Relaxed surfaces of NiH2Cu6Zn2Ru3Os6 (P3m1)

Miller indices refer to the conventional cell with roughly a = 2.7 Å, c = 38.1 Å. A slab's termination, or an adsorbate's site, needn't be the most stable one. Unless it was free, the lattice is the bulk crystal's, which may come from another functional.

A (01-12) slab (30 Cu, 10 H, 5 Ni, 30 Os, 15 Ru and 10 Zn atoms), relaxed in r2SCAN with the first 44 atoms held:
100
Lattice="2.7084 0 0 0 38.2988 0 0 0 27.9248" pbc="T T F"
Ni 1.354 0.377 11.619
Ru 0 19.396 11.635
Os 1.354 25.939 11.615
H 1.354 37.075 11.816
Zn 0 30.291 11.866
Cu 0 2.604 12.132
Os 1.354 21.629 12.147
Os 0 15.083 12.167
H 0 0.874 12.345
Cu 1.354 32.409 12.392
Cu 1.354 4.63 12.669
Ru 0 10.855 12.689
Os 1.354 17.354 12.674
Ru 1.354 28.226 12.908
Cu 0 34.451 12.928
Cu 0 6.674 13.205
Os 1.354 13.043 13.207
Os 1.354 23.994 13.431
Cu 1.354 36.539 13.458
Zn 1.354 8.791 13.731
Ni 0 0.664 13.946
Os 0 26.227 13.943
Ru 1.354 19.683 13.963
H 0 37.362 14.144
Zn 1.354 30.578 14.194
Cu 1.354 2.891 14.459
Os 1.354 15.37 14.495
Os 0 21.917 14.475
H 1.354 1.162 14.673
Cu 0 32.697 14.72
Cu 0 4.918 14.997
Ru 1.354 11.142 15.017
Os 0 17.642 15.002
Ru 0 28.513 15.236
Cu 1.354 34.738 15.256
Cu 1.354 6.961 15.533
Os 0 13.33 15.534
Os 0 24.282 15.758
Cu 0 36.827 15.786
Zn 0 9.078 16.059
Ni 1.354 0.952 16.274
Ru 0 19.97 16.29
Os 1.354 26.514 16.271
H 1.354 37.649 16.472
Zn 0 29.791 7.383
Cu 1.354 32.023 8.106
Ru 1.354 27.694 8.36
H 0 37.223 8.396
Cu 0 34.136 8.679
H 1.354 0.911 8.893
Os 1.354 23.42 8.862
Cu 1.354 36.304 8.999
Os 0 25.651 9.245
Ru 1.354 19.116 9.403
Ni 0 0.153 9.479
Zn 1.354 30.03 9.642
Os 0 21.341 9.819
Os 1.354 14.83 9.913
Cu 1.354 2.276 10.022
Cu 0 32.196 10.225
Os 0 17.059 10.351
Cu 0 4.389 10.536
Ru 1.354 10.65 10.487
Ru 0 27.914 10.557
Cu 1.354 34.298 10.752
Os 0 12.791 10.865
Cu 1.354 6.435 11.051
Os 0 23.71 11.083
Cu 0 36.369 11.128
Zn 0 8.511 11.201
Cu 0 3.062 16.663
Os 1.354 22.197 16.82
Zn 0 30.833 16.76
Os 0 15.667 16.86
Cu 1.354 32.923 16.862
H 0 1.333 17.079
Cu 1.354 5.079 17.163
Ru 0 11.451 17.389
Os 1.354 17.944 17.351
Cu 0 34.975 17.375
Ru 1.354 28.717 17.525
Cu 0 7.173 17.691
Os 1.354 13.638 17.9
Os 1.354 24.574 18.109
Cu 1.354 37.094 18.1
Zn 1.354 9.342 18.237
Os 0 26.759 18.55
Ni 0 1.002 18.665
Ru 1.354 20.27 18.657
Cu 1.354 3.154 18.822
Os 0 22.495 19.022
H 0 37.643 18.996
Cu 0 5.261 19.246
Os 1.354 15.96 19.203
H 1.354 1.521 19.476
Os 0 18.2 19.561
Ru 1.354 11.72 19.697
Cu 1.354 7.368 19.813
Os 0 13.898 20.124
Zn 0 9.559 20.467

A (10-11) slab (30 Cu, 10 H, 5 Ni, 30 Os, 15 Ru and 10 Zn atoms), relaxed in r2SCAN with the first 35 atoms held:
100
Lattice="2.7084 0 0 1.3542 38.0827 0 0 0 25.7541" pbc="T T F"
Ru 1.354 27.375 10.871
Cu 1.354 3.934 10.991
Os 2.708 16.586 10.988
Cu 1.354 31.582 11.13
Os 2.708 20.885 11.254
H 1.354 36.274 11.42
Os 2.708 25.22 11.521
Ni 1.354 37.884 11.519
Cu 2.708 5.845 11.892
Cu 2.708 33.491 12.031
Ru 2.708 10.05 12.152
H 1.354 0.157 12.324
Cu 1.354 1.896 12.432
Os 2.708 14.302 12.414
Zn 1.354 29.452 12.565
Ru 2.708 18.639 12.682
Zn 1.354 7.83 12.798
Os 2.708 22.975 12.949
Cu 1.354 35.447 12.935
Os 1.354 12.106 13.062
Ru 2.708 27.231 13.212
Cu 2.708 3.79 13.332
Os 1.354 16.442 13.329
Cu 2.708 31.438 13.471
Os 1.354 20.741 13.595
H 2.708 36.129 13.761
Os 1.354 25.075 13.862
Ni 2.708 37.739 13.86
Cu 1.354 5.701 14.233
Cu 1.354 33.346 14.372
Ru 1.354 9.906 14.493
H 2.708 0.013 14.665
Cu 2.708 1.752 14.773
Os 1.354 14.157 14.755
Zn 2.708 29.307 14.907
Ru 2.708 10.468 7.523
H 1.355 0.668 7.748
Cu 2.708 6.2 7.66
Zn 1.354 8.238 7.808
Os 2.708 14.651 7.797
Cu 2.709 33.861 7.871
H 2.71 36.798 7.948
Zn 1.354 29.688 7.966
Ru 2.708 18.936 8.084
Cu 1.354 2.219 8.225
Os 1.354 12.478 8.34
Os 2.709 23.256 8.352
Cu 1.355 35.846 8.455
Os 1.354 16.749 8.645
Ru 2.708 27.518 8.647
Cu 2.708 4.13 8.91
Os 1.356 21.043 8.913
Cu 2.709 31.688 8.933
Ni 2.71 37.936 9.078
Os 1.354 25.37 9.158
Cu 1.354 6.075 9.712
Ru 1.354 10.237 9.718
H 2.71 0.23 9.939
Cu 1.355 33.67 9.876
Os 1.354 14.47 10.062
Cu 2.708 1.966 10.268
Ru 1.354 18.793 10.329
Zn 2.708 29.583 10.291
Zn 2.708 8.059 10.423
Os 1.354 23.128 10.597
Cu 2.709 35.687 10.609
Os 2.708 12.263 10.688
Zn 2.708 7.71 15.035
Ru 1.354 18.492 15.054
Cu 2.708 35.39 15.211
Os 1.354 22.826 15.322
Os 2.708 11.969 15.415
Cu 1.354 3.661 15.512
Ru 1.354 27.087 15.568
Os 2.708 16.299 15.691
Cu 1.354 31.245 15.703
Os 2.708 20.586 15.964
Os 2.708 24.926 16.231
Ni 1.354 37.294 16.33
Cu 2.708 5.595 16.446
Cu 2.709 33.249 16.384
Cu 1.354 1.408 16.836
Ru 2.708 9.79 16.855
Os 2.708 14.016 17.128
H 2.708 37.832 17.087
Zn 1.354 7.585 17.32
Ru 2.708 18.346 17.414
Cu 2.708 3.354 17.485
Zn 1.355 29.15 17.489
Ni 2.71 35.394 17.611
Os 1.354 11.839 17.668
Os 2.709 22.686 17.678
H 1.356 36.319 17.669
Ru 2.709 26.897 17.841
Cu 2.709 31.276 17.83
Os 1.354 16.14 17.912
Os 1.354 20.47 18.181
Cu 1.355 33.426 18.403
Os 1.354 24.773 18.496
H 2.709 34.39 18.92

A (01-13) slab (30 Cu, 10 H, 5 Ni, 30 Os, 15 Ru and 10 Zn atoms), relaxed in r2SCAN with the first 46 atoms held:
100
Lattice="2.7084 0 0 -1.3542 38.6562 0 0 0 27.9435" pbc="T T F"
Zn 1.354 8.188 11.508
Os 0 21.334 11.46
Cu 1.354 34.18 11.467
Ru 0 27.965 11.823
Os 1.354 14.801 11.874
Cu 0 36.296 11.871
Ni 0 0.089 12.212
Os 0 17.099 12.244
H 1.354 37.159 12.506
Cu 1.354 2.342 12.59
Ru 1.354 10.612 12.65
Os 0 23.773 12.599
H 1.354 0.629 12.908
Cu 0 4.398 13.005
Os 0 12.828 13.035
Os 1.354 26.032 12.976
Zn 0 30.39 12.964
Cu 1.354 6.47 13.416
Ru 0 19.501 13.39
Cu 1.354 32.537 13.362
Zn 0 8.615 13.815
Os 1.354 21.761 13.766
Cu 0 34.607 13.774
Ru 1.354 28.392 14.129
Os 0 15.228 14.181
Cu 1.354 36.723 14.177
Ni 1.354 0.516 14.519
Os 1.354 17.526 14.55
H 0 37.586 14.812
Cu 0 2.769 14.897
Os 1.354 24.2 14.905
Ru 0 11.039 14.956
H 0 1.056 15.214
Cu 1.354 4.825 15.311
Os 1.354 13.254 15.341
Os 0 26.459 15.282
Zn 1.354 30.817 15.27
Cu 0 6.897 15.723
Ru 1.354 19.928 15.696
Cu 0 32.964 15.668
Zn 1.354 9.042 16.121
Os 0 22.188 16.073
Cu 1.354 35.034 16.08
Ru 0 28.819 16.435
Os 1.354 15.655 16.487
Cu 0 37.15 16.483
Ru 0 27.062 7.339
Os 0 22.903 8.071
Os 1.354 25.148 8.322
Zn 0 29.657 8.383
Ru 0 18.655 8.87
Cu 1.354 31.823 9.035
Os 1.354 20.903 9.149
H 0 37.053 9.095
Ru 1.354 27.555 9.444
Cu 0 33.953 9.433
H 0 0.412 9.49
Os 0 14.403 9.647
Cu 1.354 36.153 9.737
Os 1.354 16.658 9.94
Ni 0 38.338 10.106
Os 1.354 23.337 10.277
Cu 0 1.865 10.504
Ru 0 10.247 10.475
Os 0 25.609 10.631
Os 1.355 12.419 10.712
Zn 1.354 29.945 10.714
Cu 1.354 4.021 10.888
Ru 1.354 19.072 11.069
Cu 0 32.113 11.16
Cu 0 6.101 11.277
Ni 0 0.886 16.806
Os 0 17.961 16.869
Cu 1.354 3.041 17.08
H 1.354 37.977 17.114
Os 0 24.647 17.237
Ru 1.354 11.488 17.301
Cu 0 5.094 17.458
Os 1.354 26.866 17.514
H 1.354 1.338 17.579
Zn -0.001 31.142 17.615
Os 0 13.702 17.674
Cu 1.354 33.255 17.793
Cu 1.354 7.224 17.858
Ru 0 20.365 18.034
Cu 0 35.359 18.171
Zn 0 9.429 18.273
Os 1.355 22.611 18.257
Os 0 16.098 18.831
Cu 1.355 37.512 18.781
Os 1.354 18.352 19.059
Ni 1.355 1.108 19.184
Cu 0 3.269 19.227
Cu 1.354 5.402 19.522
Ru 0 11.892 19.586
H 0.001 38.133 19.628
Os 1.354 14.097 19.875
H 0 1.672 19.964
Cu 0 7.545 19.961
Zn 1.354 9.777 20.481

A (01-11) slab (30 Cu, 10 H, 5 Ni, 30 Os, 15 Ru and 10 Zn atoms), relaxed in r2SCAN with the first 48 atoms held:
100
Lattice="2.7084 0 0 -1.3542 38.0827 0 0 0 28.3594" pbc="T T F"
Ni 1.354 0.235 11.503
Os 0 12.635 11.521
H 0 36.707 11.603
Zn 0 8.36 11.785
Cu 0 32.015 11.892
Cu 0 2.426 12.151
Ru 0 27.809 12.152
H 0 0.687 12.259
Os 0 23.553 12.414
Cu 1.354 34.02 12.552
Ru 0 19.217 12.682
Cu 1.354 4.416 12.812
Os 0 14.879 12.95
Os 1.354 25.749 13.062
Ru 0 10.628 13.212
Cu 0 36.073 13.208
Os 1.354 21.415 13.33
Cu 0 6.423 13.471
Os 1.354 17.116 13.595
Zn 0 30.078 13.578
Ni 0 0.379 13.844
Os 1.354 12.78 13.862
H 1.354 36.852 13.944
Zn 1.354 8.504 14.126
Cu 1.354 32.16 14.233
Cu 1.354 2.57 14.492
Ru 1.354 27.953 14.493
H 1.354 0.831 14.6
Os 1.354 23.697 14.755
Cu 0 34.165 14.893
Ru 1.354 19.361 15.023
Cu 0 4.56 15.153
Os 1.354 15.024 15.291
Os 0 25.894 15.403
Cu 1.354 36.217 15.549
Ru 1.354 10.772 15.553
Os 0 21.559 15.671
Cu 1.354 6.567 15.812
Os 0 17.26 15.936
Zn 1.354 30.222 15.919
Ni 1.354 0.524 16.185
Os 0 12.924 16.203
H 0 36.996 16.285
Zn 0 8.648 16.467
Cu 0 32.304 16.574
Cu 0 2.715 16.833
Ru 0 28.097 16.834
H 0 0.976 16.941
Cu 0 32.238 7.816
H 1.354 37.213 8.175
Cu 1.354 34.208 8.4
Cu 0 36.291 8.743
H 1.354 1.053 8.805
Zn 0 29.766 8.915
Ni 0 0.266 9.357
Cu 1.354 31.924 9.769
Ru 1.354 27.688 9.927
Cu 1.354 2.293 10.047
Os 1.354 23.409 10.17
Ru 1.354 19.072 10.44
Cu 0 34.011 10.426
Cu 0 4.338 10.682
Os 1.354 14.744 10.699
Os 0 25.611 10.699
Cu 1.354 36.069 10.841
Ru 1.354 10.518 11.006
Os 0 21.274 10.99
Cu 1.354 6.333 11.306
Os -0.001 16.956 11.255
Zn 1.354 29.929 11.283
Os 0 23.845 17.133
Cu 1.354 34.32 17.07
Cu 1.354 4.667 17.37
Ru 0 19.512 17.4
Os 0 15.178 17.671
Os 1.354 26.039 17.771
Ru 0 10.942 17.939
Cu 0 36.402 17.888
Cu 0 6.692 18.003
Os 1.354 21.704 18.045
Os 1.354 17.418 18.307
Zn -0.001 30.374 18.335
Ni 0 0.509 18.527
Os 1.354 13.091 18.584
Zn 1.354 8.799 18.666
H 1.354 36.922 18.799
Cu 1.354 2.625 18.954
Ru 1.354 28.224 19.109
H 1.354 0.925 19.399
Cu 0 4.692 19.46
Os 1.354 24.014 19.488
Ru 1.354 19.664 19.763
Os 1.354 15.327 20.029
Os -0.001 26.197 20.032
Cu 1.354 6.745 20.139
Ru 1.354 11.07 20.262
Os 0 21.87 20.254
Os 0 17.539 20.527
Os 0 13.216 20.822
Zn 0 8.875 20.911

A (10-10) slab (30 Cu, 10 H, 5 Ni, 30 Os, 15 Ru and 10 Zn atoms), relaxed in r2SCAN with the first 49 atoms held:
100
Lattice="2.7084 0 0 0 38.0104 0 0 0 28.493" pbc="T T F"
Ni 0 0.09 11.901
Cu 0 6.146 11.901
Ru 0 10.359 11.901
Os 0 14.618 11.901
Ru 0 18.964 11.901
Os 0 23.308 11.901
Ru 0 27.572 11.901
Cu 0 31.787 11.901
H 0 36.488 11.901
H 1.354 0.495 12.683
Cu 1.354 2.237 12.683
Zn 1.354 8.182 12.683
Os 1.354 12.467 12.683
Os 1.354 16.811 12.683
Os 1.354 21.118 12.683
Os 1.354 25.461 12.683
Cu 1.354 33.747 12.683
Cu 0 4.183 13.465
Zn 0 29.749 13.465
Cu 0 35.755 13.465
Ni 1.354 0.09 14.247
Cu 1.354 6.146 14.247
Ru 1.354 10.359 14.247
Os 1.354 14.618 14.247
Ru 1.354 18.964 14.247
Os 1.354 23.308 14.247
Ru 1.354 27.572 14.247
Cu 1.354 31.787 14.247
H 1.354 36.488 14.247
H 0 0.495 15.028
Cu 0 2.237 15.028
Zn 0 8.182 15.028
Os 0 12.467 15.028
Os 0 16.811 15.028
Os 0 21.118 15.028
Os 0 25.461 15.028
Cu 0 33.747 15.028
Cu 1.354 4.183 15.81
Zn 1.354 29.749 15.81
Cu 1.354 35.755 15.81
Ni 0 0.09 16.592
Cu 0 6.146 16.592
Ru 0 10.359 16.592
Os 0 14.618 16.592
Ru 0 18.964 16.592
Os 0 23.308 16.592
Ru 0 27.572 16.592
Cu 0 31.787 16.592
H 0 36.488 16.592
Cu 0 32.231 7.836
Cu 1.354 34.161 8.541
H 1.354 37.174 8.498
Zn 0 29.723 8.793
Cu 0 36.218 9.011
H 0 1.041 9.238
Os 1.354 14.633 9.645
Ni 1.354 0.225 9.746
Ru 1.354 10.369 9.715
Ru 1.354 18.96 9.655
Os 1.354 23.303 9.653
Ru 1.354 27.589 9.673
Cu 1.354 31.824 9.775
Zn 0 8.142 10.264
Os 0 12.479 10.322
Os 0 16.801 10.34
Os 0 21.123 10.339
Os 0 25.468 10.315
Cu 0 2.196 10.559
Cu 0 33.867 10.558
Cu 1.354 35.898 11.1
Zn 1.354 29.743 11.168
Cu 1.354 4.193 11.293
Cu 1.354 2.129 17.223
Cu 1.354 33.748 17.195
Zn 1.354 8.204 17.29
H 1.354 0.354 17.449
Os 1.354 12.476 17.391
Os 1.354 16.818 17.389
Os 1.354 21.112 17.392
Os 1.354 25.456 17.392
Cu 0 4.071 17.943
Cu 0 35.723 18.139
Zn 0 29.744 18.233
Cu 1.354 6.123 18.712
Ru 1.354 10.37 18.95
Ru 1.354 27.547 18.872
Os 1.354 14.62 18.97
Ru 1.354 18.967 18.976
Os 1.354 23.323 18.971
Ni 1.354 37.789 18.971
H 1.354 36.113 19.111
Cu 0 1.868 19.348
Zn 0 8.202 19.645
Os 0 12.471 19.64
Os 0 16.797 19.611
Os 0 21.139 19.607
Os 0 25.462 19.658
H 0 0.188 19.845
Cu 1.354 3.856 19.984
Cu 0 5.8 20.672

A (01-14) slab (30 Cu, 10 H, 5 Ni, 30 Os, 15 Ru and 10 Zn atoms), relaxed in r2SCAN with the first 47 atoms held:
100
Lattice="2.7084 0 0 0 39.1512 0 0 0 27.9075" pbc="T T F"
Ru 1.354 18.973 11.55
Ni 1.354 38.677 11.518
Os 1.354 12.291 11.589
Cu 0 1.797 11.763
Os 0 21.252 11.793
Ru 0 27.893 11.764
H 1.354 37.111 11.905
Cu 1.354 3.874 12.056
H 0 0.106 12.18
Cu 0 5.967 12.344
Zn 1.354 8.131 12.615
Os 1.354 14.754 12.591
Os 0 17.07 12.825
Os 0 23.753 12.786
Zn 0 30.381 12.761
Os 1.354 26.03 13.029
Cu 1.354 32.547 13.031
Cu 0 34.638 13.321
Ru 1.354 10.619 13.612
Cu 1.354 36.774 13.599
Ni 0 0.088 13.796
Ru 0 19.535 13.827
Os 0 12.853 13.866
Cu 1.354 2.36 14.04
Ru 1.354 28.455 14.041
Os 1.354 21.814 14.07
H 0 37.673 14.182
Cu 0 4.436 14.333
H 1.354 0.668 14.458
Cu 1.354 6.529 14.622
Zn 0 8.693 14.893
Os 0 15.316 14.868
Zn 1.354 30.943 15.038
Os 1.354 17.632 15.102
Os 1.354 24.315 15.063
Os 0 26.592 15.306
Cu 0 33.109 15.309
Cu 1.354 35.2 15.598
Ru 0 11.181 15.889
Cu 0 37.336 15.876
Ni 1.354 0.65 16.073
Os 1.354 13.415 16.143
Ru 1.354 20.097 16.104
Cu 0 2.922 16.317
Os 0 22.376 16.347
Ru 0 29.017 16.319
H 1.354 38.235 16.459
Ru 0 26.739 7.347
Os 0 22.623 8.321
Zn 0 29.408 8.262
Os 1.354 24.882 8.435
H 0 36.869 8.497
Cu 1.354 31.641 8.807
H 1.354 38.923 8.75
Cu 0 33.818 9.139
Cu 1.354 36.022 9.199
Ru 0 18.427 9.367
Ru 1.354 27.354 9.415
Ni 0 38.229 9.414
Os 1.354 20.685 9.514
Cu 1.354 1.257 9.715
Cu 0 3.445 9.989
Cu 1.354 5.586 10.244
Zn 0 7.751 10.329
Os 0 14.224 10.406
Os 1.354 23.186 10.495
Os 1.354 16.498 10.552
Zn 1.354 29.835 10.559
Os 0 25.475 10.713
Cu 0 32.078 10.9
Cu 1.354 34.229 11.178
Cu 0 36.333 11.298
Ru 0 10.104 11.424
Cu 1.354 4.944 16.495
H 0 1.2 16.786
Cu 0 7.059 16.77
Zn 1.354 9.267 17.106
Os 1.354 15.896 17.177
Os 0 18.213 17.397
Os 0 24.901 17.362
Zn 0 31.409 17.362
Cu 1.354 33.533 17.417
Os 1.354 27.132 17.514
Cu 0 35.663 17.666
Cu 1.354 37.878 18.135
Ru 1.354 11.727 18.215
Ni 0 1.012 18.408
Cu 1.354 3.188 18.413
Os 0 13.974 18.448
Ru 0 20.673 18.413
Cu 0 5.326 18.544
Os 1.354 22.933 18.501
Cu 1.354 7.477 18.869
H 0 38.555 18.939
H 1.354 1.603 19.171
Zn 0 9.686 19.386
Os 0 16.477 19.456
Os 1.354 18.74 19.563
Ru 0 12.366 20.39
Os 1.354 14.555 20.628

A (10-12) slab (30 Cu, 10 H, 5 Ni, 30 Os, 15 Ru and 10 Zn atoms), relaxed in r2SCAN with the first 37 atoms held:
100
Lattice="2.7084 0 0 0 38.2988 0 0 0 26.8547" pbc="T T F"
Cu 0 5.525 11.35
H 1.354 38.12 11.434
Cu 1.354 1.55 11.647
Os 0 20.576 11.632
Ru 1.354 27.077 11.646
Ru 0 9.706 11.866
Cu 0 35.294 11.873
Os 0 24.886 12.164
Cu 1.354 31.26 12.162
Zn 1.354 7.45 12.375
Os 0 13.934 12.387
Cu 0 3.386 12.661
H 1.354 35.926 12.738
Os 1.354 11.702 12.9
Ru 0 18.246 12.92
Ni 1.354 37.527 12.936
Cu 0 33.11 13.179
Os 1.354 16.014 13.432
Os 0 22.558 13.452
Zn 1.354 29.046 13.465
Cu 1.354 5.238 13.678
H 0 37.833 13.761
Cu 0 1.263 13.975
Os 1.354 20.289 13.959
Ru 0 26.79 13.974
Ru 1.354 9.419 14.194
Cu 1.354 35.007 14.2
Os 1.354 24.599 14.491
Cu 0 30.973 14.49
Zn 0 7.163 14.703
Os 1.354 13.646 14.715
Cu 1.354 3.098 14.989
H 0 35.638 15.066
Os 0 11.415 15.228
Ru 1.354 17.959 15.248
Ni 0 37.239 15.264
Cu 1.354 32.823 15.506
H 1.354 37.195 7.166
Ru 0 10.296 7.335
Zn 1.354 8.019 7.653
Cu 0 36.301 7.733
Os 0 14.543 7.8
H 0 0.806 8.044
Cu 1.354 31.975 8.046
Os 1.354 12.322 8.198
Ru 0 18.829 8.341
Ni 1.354 38.248 8.469
Os 1.354 16.606 8.755
Zn 1.354 29.521 8.769
Cu 0 33.865 8.826
Os 0 23.12 8.88
Cu 1.354 5.862 9.257
Os 1.354 20.88 9.302
Ru 0 27.347 9.434
Cu 0 1.806 9.499
Ru 1.354 10.04 9.491
Cu 1.354 35.734 9.679
Os 1.354 25.18 9.817
Zn 0 7.801 10.019
Os 1.354 14.246 10.033
Cu 0 31.509 9.994
Cu 1.354 3.67 10.453
Os 0 12.012 10.535
H 0 36.323 10.529
Ru 1.354 18.548 10.569
Ni 0 37.889 10.579
Cu 1.354 33.41 10.96
Os 0 16.317 11.07
Os 1.354 22.854 11.114
Zn 0 29.317 11.168
Os 0 15.73 15.769
Os 1.354 22.254 15.81
Zn 0 28.699 15.835
Cu 0 5.015 15.905
Cu 1.354 0.893 16.134
H 1.354 37.424 16.118
Os 0 19.982 16.311
Ru 1.354 26.466 16.303
Ru 0 9.164 16.537
Cu 0 34.775 16.604
Cu 1.354 30.593 16.711
Os 0 24.281 16.848
Cu 0 2.752 17.058
Zn 1.354 6.975 17.063
Os 0 13.36 17.064
Os 1.354 11.159 17.482
Cu 0 32.454 17.505
Ru 0 17.66 17.613
H 1.354 35.156 17.61
Ni 1.354 36.79 17.612
Cu 1.354 4.622 17.939
Os 1.354 15.435 17.98
Os 0 21.976 18.159
Zn 1.354 28.425 18.216
Cu 0 0.485 18.261
Os 1.354 19.727 18.515
H 0 37.055 18.539
Ru 0 26.178 18.568
Cu 1.354 2.387 19.024
Os 1.354 24.016 19.1

A (01-13) slab (30 Cu, 10 H, 5 Ni, 30 Os, 15 Ru and 10 Zn atoms), relaxed in r2SCAN with the first 39 atoms held:
100
Lattice="2.7084 0 0 -1.3542 38.6562 0 0 0 25.6371" pbc="T T F"
Cu 1.354 3.971 10.699
Os 1.354 12.401 10.728
Os 0 25.605 10.669
Zn 1.354 29.963 10.658
Cu 0 6.043 11.11
Ru 1.354 19.074 11.083
Cu 0 32.11 11.055
Zn 1.354 8.188 11.508
Os 0 21.334 11.46
Cu 1.354 34.18 11.467
Ru 0 27.965 11.823
Os 1.354 14.801 11.874
Cu 0 36.296 11.871
Ni 0 0.089 12.212
Os 0 17.099 12.244
H 1.354 37.159 12.506
Cu 1.354 2.342 12.59
Ru 1.354 10.612 12.65
Os 0 23.773 12.599
H 1.354 0.629 12.908
Cu 0 4.398 13.005
Os 0 12.828 13.035
Os 1.354 26.032 12.976
Zn 0 30.39 12.964
Cu 1.354 6.47 13.416
Ru 0 19.501 13.39
Cu 1.354 32.537 13.362
Zn 0 8.615 13.815
Os 1.354 21.761 13.766
Cu 0 34.607 13.774
Ru 1.354 28.392 14.129
Os 0 15.228 14.181
Cu 1.354 36.723 14.177
Ni 1.354 0.516 14.519
Os 1.354 17.526 14.55
H 0 37.586 14.812
Cu 0 2.769 14.897
Os 1.354 24.2 14.905
Ru 0 11.039 14.956
H 1.354 36.742 6.807
H 1.354 0.182 7.124
Os 1.354 13.976 7.306
Ru 0 27.058 7.344
Cu 0 36.042 7.598
Os 0 16.193 7.716
Ni 1.354 38.122 7.76
Ru 1.354 9.861 8.105
Os 0 22.911 8.082
Cu 1.354 1.543 8.254
Os 1.354 25.152 8.344
Zn 0 29.612 8.324
Os 0 12.019 8.405
Cu 0 3.615 8.64
Ru 0 18.669 8.795
Cu 1.354 31.768 8.934
Cu 1.354 5.69 8.98
Zn 0 7.768 8.971
Os 1.354 20.889 9.147
Cu 0 33.893 9.272
Os 0 14.415 9.543
Ru 1.354 27.538 9.465
Cu 1.354 35.965 9.622
Os 1.354 16.695 9.928
Ni 0 38.329 9.876
Ru 0 10.186 10.277
Os 1.354 23.337 10.28
H 0 36.798 10.253
Cu 0 1.886 10.39
H 0 0.138 10.615
H 0 1.03 15.237
Cu 1.354 4.778 15.193
Os 0 26.444 15.3
Zn 1.354 30.768 15.277
Os 1.354 13.264 15.367
Cu 0 32.89 15.517
Cu 0 6.865 15.577
Ru 1.354 19.914 15.706
Cu 1.354 35.014 15.902
Zn 1.354 9.026 15.985
Os 0 22.153 16.093
Ru 0 28.775 16.438
Os 1.354 15.697 16.516
Cu 0 37.241 16.535
Os 0 17.94 16.804
Ni 0 0.86 16.864
Cu 1.354 2.99 17.016
Os 0 24.62 17.236
Cu 0 5.084 17.274
Ru 1.354 11.467 17.271
H 1.354 37.947 17.344
Os 1.354 26.839 17.531
Os 0 13.664 17.55
Zn 0 31.075 17.613
Cu 1.354 33.147 17.638
H 1.354 1.367 17.685
Cu 1.354 7.186 17.706
Ru 0 20.389 17.928
Cu 0 35.17 17.907
Zn 0 9.377 18.209
Os 1.354 22.61 18.283

A (01-15) slab (30 Cu, 10 H, 5 Ni, 30 Os, 15 Ru and 10 Zn atoms), relaxed in r2SCAN with the first 39 atoms held:
100
Lattice="2.7084 0 0 -1.3542 39.7784 0 0 0 26.3442" pbc="T T F"
Os 0 13.969 11.029
Cu 0 3.075 11.117
Os 1.354 16.294 11.13
Cu 1.354 5.181 11.286
H 1.354 36.94 11.305
Zn 0 7.358 11.432
H 0 39.099 11.457
Ru 0 27.729 11.692
Ru 1.354 18.812 11.989
Os 0 21.101 12.101
Ru 0 9.898 12.285
Os 1.354 12.143 12.41
Zn 0 30.271 12.545
Cu 1.354 32.448 12.691
Os 0 23.655 12.95
Cu 0 34.553 12.86
Cu 1.354 36.701 13.015
Os 1.354 25.943 13.062
Ni 0 39.173 13.071
Cu 0 1.677 13.185
Os 1.354 14.66 13.27
Cu 1.354 3.767 13.358
Os 0 16.985 13.371
Cu 0 5.873 13.527
H 0 37.632 13.546
H 0 0.012 13.699
Zn 1.354 8.049 13.674
Ru 1.354 28.421 13.934
Ru 0 19.504 14.23
Os 1.354 21.793 14.342
Ru 1.354 10.59 14.526
Os 0 12.834 14.652
Zn 1.354 30.962 14.786
Cu 0 33.14 14.932
Cu 1.354 35.244 15.101
Os 1.354 24.347 15.191
Ni 0 0.086 15.312
Os 0 26.634 15.303
Cu 0 37.393 15.257
Ru 0 26.327 7.342
Ru 1.354 17.416 7.561
Os 0 19.651 7.714
H 0 36.512 7.913
Zn 0 29.047 8.111
H 1.354 38.583 8.073
Os 0 22.261 8.485
Os 1.354 24.523 8.538
Cu 1.354 31.305 8.525
Cu 0 33.497 8.73
Cu 1.354 35.701 8.662
Ni 0 37.914 8.762
Os 1.354 13.317 8.869
Os 0 15.585 8.895
Cu 0 0.33 8.987
Cu 1.354 2.505 9.112
Cu 0 4.671 9.211
Zn 1.354 6.843 9.171
Ru 1.354 27.053 9.374
Ru 0 18.125 9.726
Os 1.354 20.4 9.836
Ru 1.354 9.259 10.128
Os 0 11.454 10.152
Zn 1.354 29.598 10.379
Cu 0 31.857 10.589
Os 1.354 22.938 10.672
Cu 1.354 34.017 10.742
Cu 0 36.119 10.745
Os 0 25.249 10.767
Ni 1.354 38.457 10.834
Cu 1.354 0.982 11.041
Cu 1.354 2.238 15.325
Cu 0 4.318 15.462
Os 0 15.37 15.542
Cu 1.354 6.481 15.626
Os 1.354 17.7 15.631
Zn 0 8.732 15.842
H 1.354 38.323 15.756
H 1.354 0.608 16.036
Ru 0 29.106 16.166
Ru 1.354 20.233 16.507
Os 0 22.482 16.531
Ru 0 11.261 16.816
Os 1.354 13.521 16.921
Cu 1.354 33.673 17.011
Zn 0 31.552 17.078
Cu 0 35.812 17.135
Os 0 25.085 17.333
Cu 0 2.696 17.427
Cu 1.354 4.852 17.479
Os 1.354 27.299 17.488
Cu 1.354 38.039 17.468
Ni 1.354 0.54 17.654
Cu 0 7.031 17.691
Os 0 18.335 17.749
Os 1.354 16.072 17.786
Zn 1.354 9.279 18.086
H 0 38.74 18.255
H 0 1.203 18.355
Ru 1.354 12.022 18.949
Os 0 14.222 19.066
